Relaxed structures from a DFT study of interstitial N in HfO2 (P21/c)

They can include metastable forms and reference structures, such as a clean host or a free molecule. Learned potentials proposed many of the starting structures, and made any amorphous part.

A periodic cell (Hf48NO96, charge +3), relaxed in r2SCAN:
145
Lattice="-4.2421 10.3633 -5.2226 4.2421 10.3633 5.2226 11.0983 -5.1817 -5.2226" pbc="T T T"
Hf 7.746 7.547 -8.929
O 6.136 6.453 -7.936
O 6.716 3.933 -7.708
O 6.675 9.103 -7.726
O 8.514 6.785 -7.042
O 3.349 6.939 -7.001
Hf 5.058 8.042 -6.759
Hf 5.07 2.808 -6.741
Hf -0.023 7.979 -6.745
O 8.485 1.903 -6.595
Hf 2.191 5.386 -6.333
Hf 7.133 5.501 -6.322
Hf 2.196 10.591 -6.322
Hf 7.319 10.571 -6.308
Hf 7.202 0.036 -6.217
O 9.058 -0.749 -6.106
O 3.924 4.323 -6.06
O 3.93 9.549 -6.06
O 8.835 3.86 -5.961
O -1.224 9.463 -5.995
O 9.035 9.476 -6.018
N 8.186 2.78 -5.738
O 10.88 1.356 -5.364
O 10.849 -3.851 -5.328
O 5.743 1.346 -5.334
O 0.634 6.51 -5.345
O 10.817 6.504 -5.313
O 5.698 6.564 -5.337
O 0.612 11.685 -5.327
O 5.76 11.7 -5.331
O 10.85 11.713 -5.337
O 6.176 3.911 -5.102
O 1.119 9.027 -5.133
O 6.235 9.042 -5.116
O 8.064 6.018 -4.489
O 2.935 6.013 -4.423
O -2.179 11.22 -4.423
O 2.929 11.221 -4.399
O 8.082 11.228 -4.412
O 7.987 0.742 -4.311
Hf -0.447 10.176 -4.166
Hf 9.779 -0.216 -4.126
Hf 4.633 4.947 -4.103
Hf 9.778 10.135 -4.128
Hf 4.673 10.17 -4.137
Hf 9.753 15.34 -4.147
Hf 9.809 5.041 -4.024
Hf 1.855 7.558 -3.783
Hf 11.956 12.811 -3.81
Hf 6.888 2.382 -3.693
Hf 11.988 2.367 -3.7
Hf 6.863 7.564 -3.702
Hf 12.003 7.575 -3.68
Hf 1.772 12.744 -3.696
Hf 6.887 12.735 -3.709
O 8.619 -1.765 -3.47
O 3.545 8.605 -3.466
O 3.473 3.449 -3.417
O 8.607 3.498 -3.396
O 8.593 8.62 -3.428
O -1.642 13.802 -3.408
O 3.487 13.825 -3.416
O 8.657 13.772 -3.44
O -1.611 8.634 -3.285
O 0.229 6.449 -2.762
O 5.298 1.262 -2.72
O 10.408 1.259 -2.739
O 5.293 6.427 -2.723
O 10.414 6.431 -2.687
O 0.194 11.618 -2.709
O 5.314 11.624 -2.72
O 10.63 11.614 -2.682
O 5.292 16.792 -2.719
O 0.822 9.157 -2.552
O 5.789 -1.255 -2.505
O 0.68 3.941 -2.512
O 5.792 3.91 -2.494
O 10.929 3.936 -2.504
O 5.812 9.099 -2.5
O 10.866 9.063 -2.478
O 0.669 14.291 -2.48
O 5.817 14.281 -2.514
O 2.501 1.718 -1.805
O 12.718 1.728 -1.817
O 7.602 1.762 -1.786
O 2.462 6.946 -1.797
O 7.606 6.869 -1.835
O 12.704 6.957 -1.756
O 2.504 12.136 -1.78
O 7.64 12.067 -1.811
O 2.483 17.27 -1.783
Hf -0.495 7.969 -1.659
Hf -0.885 2.814 -1.528
Hf 4.232 2.788 -1.523
Hf 9.338 2.809 -1.508
Hf 4.229 7.983 -1.518
Hf 9.275 7.959 -1.51
Hf -0.897 13.157 -1.521
Hf 4.244 13.184 -1.526
Hf 1.324 0.229 -1.105
Hf 1.375 5.355 -1.077
Hf 6.423 5.378 -1.079
Hf 11.558 5.398 -1.06
Hf 1.376 10.646 -1.072
Hf 6.431 10.574 -1.089
Hf 1.32 15.758 -1.083
O 3.067 4.31 -0.805
O 8.168 4.324 -0.809
O 13.287 4.336 -0.821
O 3.055 9.517 -0.823
O 8.162 9.498 -0.8
O 3.047 14.7 -0.8
O 4.852 6.508 -0.109
O 9.979 6.522 -0.098
O 4.86 11.698 -0.112
O 0.157 9.081 0.05
O 0.236 3.837 0.098
O 5.36 3.836 0.123
O 10.484 3.846 0.107
O 5.358 9.023 0.106
O 10.447 9.012 0.126
O 0.252 14.212 0.132
O 5.365 14.208 0.096
O 0.244 19.396 0.087
O 2.054 6.02 0.827
O 12.269 6.008 0.85
O 7.177 6.056 0.805
O 2.049 11.226 0.833
O 7.163 11.23 0.813
O 2.068 16.453 0.897
Hf 3.792 4.958 1.108
Hf 8.896 4.965 1.083
Hf 3.799 10.15 1.086
Hf 8.861 10.157 1.119
Hf 3.792 15.321 1.063
Hf 5.997 7.55 1.526
Hf 11.102 7.541 1.549
Hf 5.992 12.74 1.52
O 2.598 8.635 1.772
O 7.708 8.645 1.818
O 2.618 13.813 1.79
O 4.423 6.436 2.503
O 4.414 11.638 2.504
O 4.908 9.119 2.71
Hf 3.336 7.99 3.664

A periodic cell (Hf48NO96, charge +2, net moment 1 μB), relaxed in r2SCAN:
145
Lattice="-4.2421 10.3633 -5.2226 4.2421 10.3633 5.2226 11.0983 -5.1817 -5.2226" pbc="T T T"
Hf 7.745 7.545 -8.928
O 6.145 6.448 -7.938
O 6.676 3.936 -7.718
O 6.673 9.103 -7.725
O 8.512 6.801 -7.042
O 3.35 6.935 -7.009
Hf 5.065 8.028 -6.757
O 8.487 1.909 -6.747
Hf 5.069 2.811 -6.738
Hf -0.02 7.986 -6.746
Hf 2.186 5.394 -6.326
Hf 7.162 5.476 -6.321
Hf 2.202 10.599 -6.335
Hf 7.314 10.572 -6.309
Hf 7.229 0.079 -6.244
O 9.06 -0.775 -6.103
O 3.903 4.322 -6.055
O 3.93 9.54 -6.061
O 8.817 3.971 -6.006
O -1.208 9.483 -6.018
O 9.033 9.479 -6.024
N 8.18 2.779 -5.748
O 10.848 -3.854 -5.329
O 5.736 1.344 -5.343
O 10.886 1.341 -5.349
O 0.619 6.514 -5.336
O 10.823 6.495 -5.331
O 5.704 6.559 -5.336
O 0.623 11.69 -5.34
O 5.754 11.7 -5.332
O 10.853 11.71 -5.33
O 6.147 3.922 -5.09
O 1.124 9.029 -5.132
O 6.234 9.04 -5.113
O 8.066 6.037 -4.48
O 2.925 6.032 -4.425
O -2.175 11.225 -4.425
O 2.936 11.231 -4.411
O 8.071 11.225 -4.411
O 7.98 0.718 -4.323
Hf -0.446 10.165 -4.164
Hf 9.773 -0.22 -4.132
Hf 4.628 4.956 -4.103
Hf 9.799 5.014 -4.057
Hf 9.777 10.142 -4.127
Hf 4.668 10.164 -4.138
Hf 9.754 15.333 -4.143
Hf 1.825 7.561 -3.759
Hf 11.965 12.802 -3.757
Hf 6.916 2.39 -3.736
Hf 11.993 2.363 -3.695
Hf 6.868 7.561 -3.704
Hf 11.998 7.565 -3.686
Hf 1.771 12.742 -3.7
Hf 6.881 12.734 -3.706
O 8.626 -1.776 -3.469
O 3.524 8.618 -3.454
O 3.467 3.456 -3.416
O 8.599 3.522 -3.376
O 8.594 8.627 -3.425
O -1.639 13.804 -3.411
O 3.483 13.828 -3.41
O 8.63 13.783 -3.438
O -1.596 8.636 -3.343
O 5.306 1.269 -2.736
O 10.408 1.258 -2.738
O 5.295 6.434 -2.722
O 10.411 6.425 -2.704
O 0.213 6.451 -2.738
O 0.198 11.618 -2.721
O 5.305 11.622 -2.72
O 10.554 11.608 -2.696
O 5.292 16.799 -2.72
O 5.795 -1.251 -2.511
O 0.679 3.939 -2.509
O 5.793 3.917 -2.493
O 10.93 3.93 -2.506
O 0.784 9.143 -2.532
O 5.807 9.101 -2.499
O 10.882 9.069 -2.484
O 0.673 14.292 -2.48
O 5.806 14.285 -2.51
O 2.501 1.721 -1.807
O 12.722 1.725 -1.81
O 7.613 1.755 -1.807
O 2.478 6.929 -1.799
O 7.611 6.874 -1.828
O 12.707 6.943 -1.766
O 2.504 12.124 -1.784
O 7.626 12.074 -1.807
O 2.486 17.275 -1.775
Hf -0.579 7.965 -1.609
Hf -0.887 2.808 -1.527
Hf 4.239 2.791 -1.531
Hf 9.336 2.813 -1.51
Hf 4.23 7.983 -1.52
Hf 9.291 7.966 -1.516
Hf -0.898 13.159 -1.523
Hf 4.238 13.184 -1.522
Hf 1.327 0.227 -1.101
Hf 1.371 5.359 -1.076
Hf 6.427 5.38 -1.081
Hf 11.556 5.395 -1.069
Hf 1.368 10.629 -1.081
Hf 6.432 10.575 -1.089
Hf 1.319 15.761 -1.075
O 3.068 4.307 -0.804
O 8.161 4.317 -0.794
O 13.288 4.329 -0.82
O 3.055 9.509 -0.82
O 8.161 9.496 -0.804
O 3.044 14.699 -0.796
O 4.857 6.509 -0.108
O 9.979 6.522 -0.104
O 4.86 11.697 -0.111
O 0.241 3.832 0.101
O 5.363 3.839 0.124
O 10.481 3.847 0.108
O 5.359 9.022 0.111
O 10.459 9.021 0.109
O 0.18 9.06 0.062
O 0.247 14.205 0.128
O 5.358 14.21 0.102
O 0.251 19.389 0.104
O 2.064 6.022 0.827
O 12.27 6.012 0.84
O 7.177 6.055 0.811
O 2.049 11.219 0.828
O 7.167 11.229 0.813
O 2.052 16.429 0.91
Hf 3.796 4.956 1.106
Hf 8.896 4.966 1.088
Hf 3.796 10.146 1.088
Hf 8.878 10.161 1.108
Hf 3.787 15.323 1.077
Hf 11.107 7.546 1.538
Hf 6.002 7.552 1.529
Hf 5.994 12.738 1.52
O 2.605 8.631 1.78
O 7.716 8.643 1.811
O 2.62 13.8 1.787
O 4.428 6.436 2.507
O 4.418 11.631 2.503
O 4.912 9.115 2.718
Hf 3.345 7.986 3.679

A periodic cell (Hf48NO96, charge +1), relaxed in r2SCAN:
145
Lattice="-4.2421 10.3633 -5.2226 4.2421 10.3633 5.2226 11.0983 -5.1817 -5.2226" pbc="T T T"
Hf 7.75 7.541 -8.932
O 6.143 6.456 -7.951
O 6.643 3.948 -7.739
O 6.671 9.112 -7.73
O 8.5 6.829 -7.044
O 3.351 6.933 -7.016
O 8.393 1.929 -6.844
Hf 5.076 2.811 -6.751
Hf 5.067 8.024 -6.762
Hf -0.014 7.993 -6.744
Hf 7.252 0.127 -6.273
Hf 2.187 5.399 -6.316
Hf 7.167 5.468 -6.33
Hf 2.209 10.611 -6.346
Hf 7.31 10.577 -6.312
O 9.068 -0.782 -6.106
O 8.82 4.142 -6.055
O 3.905 4.323 -6.054
O 3.928 9.535 -6.06
O -1.198 9.49 -6.026
O 9.028 9.482 -6.033
N 8.575 2.778 -5.596
O 5.747 1.35 -5.359
O 10.848 -3.862 -5.337
O 10.938 1.275 -5.342
O 0.612 6.517 -5.329
O 10.829 6.494 -5.344
O 5.693 6.555 -5.336
O 0.629 11.689 -5.349
O 5.749 11.702 -5.335
O 10.85 11.706 -5.339
O 6.172 3.903 -5.116
O 1.128 9.03 -5.123
O 6.231 9.039 -5.116
O 8.06 6.07 -4.477
O 2.922 6.04 -4.417
O -2.174 11.219 -4.423
O 2.944 11.242 -4.425
O 8.059 11.224 -4.414
O 7.988 0.716 -4.342
Hf 9.783 -0.222 -4.142
Hf 4.637 4.958 -4.116
Hf 9.794 5.019 -4.084
Hf -0.448 10.141 -4.144
Hf 9.775 10.144 -4.135
Hf 4.662 10.158 -4.139
Hf 9.753 15.332 -4.149
Hf 6.966 2.41 -3.775
Hf 11.997 2.357 -3.703
Hf 1.79 7.563 -3.727
Hf 6.87 7.561 -3.705
Hf 12.001 7.562 -3.696
Hf 1.768 12.735 -3.701
Hf 6.874 12.733 -3.705
Hf 11.967 12.801 -3.734
O 8.625 -1.774 -3.47
O 3.469 3.459 -3.423
O -1.603 8.617 -3.387
O 3.503 8.631 -3.441
O 8.593 8.638 -3.42
O -1.632 13.804 -3.418
O 3.477 13.828 -3.401
O 8.609 13.792 -3.445
O 8.572 3.599 -3.325
O 5.325 1.278 -2.755
O 10.403 1.268 -2.746
O 0.203 6.433 -2.723
O 5.3 6.439 -2.727
O 10.413 6.434 -2.716
O 0.195 11.616 -2.73
O 5.298 11.62 -2.721
O 10.49 11.605 -2.723
O 5.295 16.804 -2.718
O 5.8 -1.246 -2.512
O 0.685 3.925 -2.508
O 5.797 3.927 -2.508
O 10.93 3.932 -2.502
O 0.734 9.121 -2.503
O 5.802 9.105 -2.5
O 10.896 9.081 -2.493
O 0.678 14.29 -2.484
O 5.798 14.287 -2.502
O 2.509 1.718 -1.813
O 12.722 1.724 -1.808
O 7.631 1.752 -1.829
O 2.499 6.91 -1.803
O 7.617 6.881 -1.822
O 12.709 6.939 -1.773
O 2.5 12.099 -1.788
O 7.617 12.08 -1.807
O 2.493 17.279 -1.773
Hf -0.884 2.804 -1.527
Hf 4.254 2.788 -1.544
Hf 9.342 2.827 -1.506
Hf -0.712 7.914 -1.538
Hf 4.231 7.982 -1.523
Hf 9.305 7.979 -1.52
Hf -0.9 13.161 -1.53
Hf 4.226 13.179 -1.519
Hf 1.334 0.224 -1.1
Hf 1.382 5.354 -1.087
Hf 6.435 5.383 -1.087
Hf 11.554 5.398 -1.077
Hf 1.344 10.594 -1.091
Hf 6.433 10.577 -1.089
Hf 1.32 15.764 -1.074
O 3.082 4.294 -0.803
O 8.155 4.31 -0.77
O 13.283 4.327 -0.825
O 3.05 9.498 -0.815
O 8.162 9.5 -0.808
O 3.042 14.696 -0.796
O 4.87 6.509 -0.112
O 9.977 6.524 -0.108
O 4.861 11.694 -0.111
O 0.249 3.814 0.098
O 5.379 3.836 0.117
O 10.478 3.852 0.114
O 0.183 9.031 0.095
O 5.36 9.023 0.111
O 10.468 9.031 0.099
O 0.243 14.2 0.119
O 5.355 14.21 0.105
O 0.249 19.388 0.102
O 2.094 6.027 0.825
O 12.269 6.02 0.83
O 7.18 6.058 0.816
O 2.044 11.207 0.826
O 7.176 11.231 0.807
O 2.035 16.407 0.905
Hf 3.807 4.953 1.1
Hf 8.895 4.966 1.098
Hf 3.79 10.143 1.086
Hf 8.896 10.169 1.099
Hf 3.785 15.326 1.087
Hf 6.009 7.557 1.529
Hf 11.109 7.553 1.528
Hf 5.997 12.737 1.519
O 2.612 8.626 1.784
O 7.726 8.649 1.808
O 2.627 13.791 1.783
O 4.438 6.436 2.504
O 4.423 11.625 2.5
O 4.917 9.113 2.719
Hf 3.349 7.985 3.682
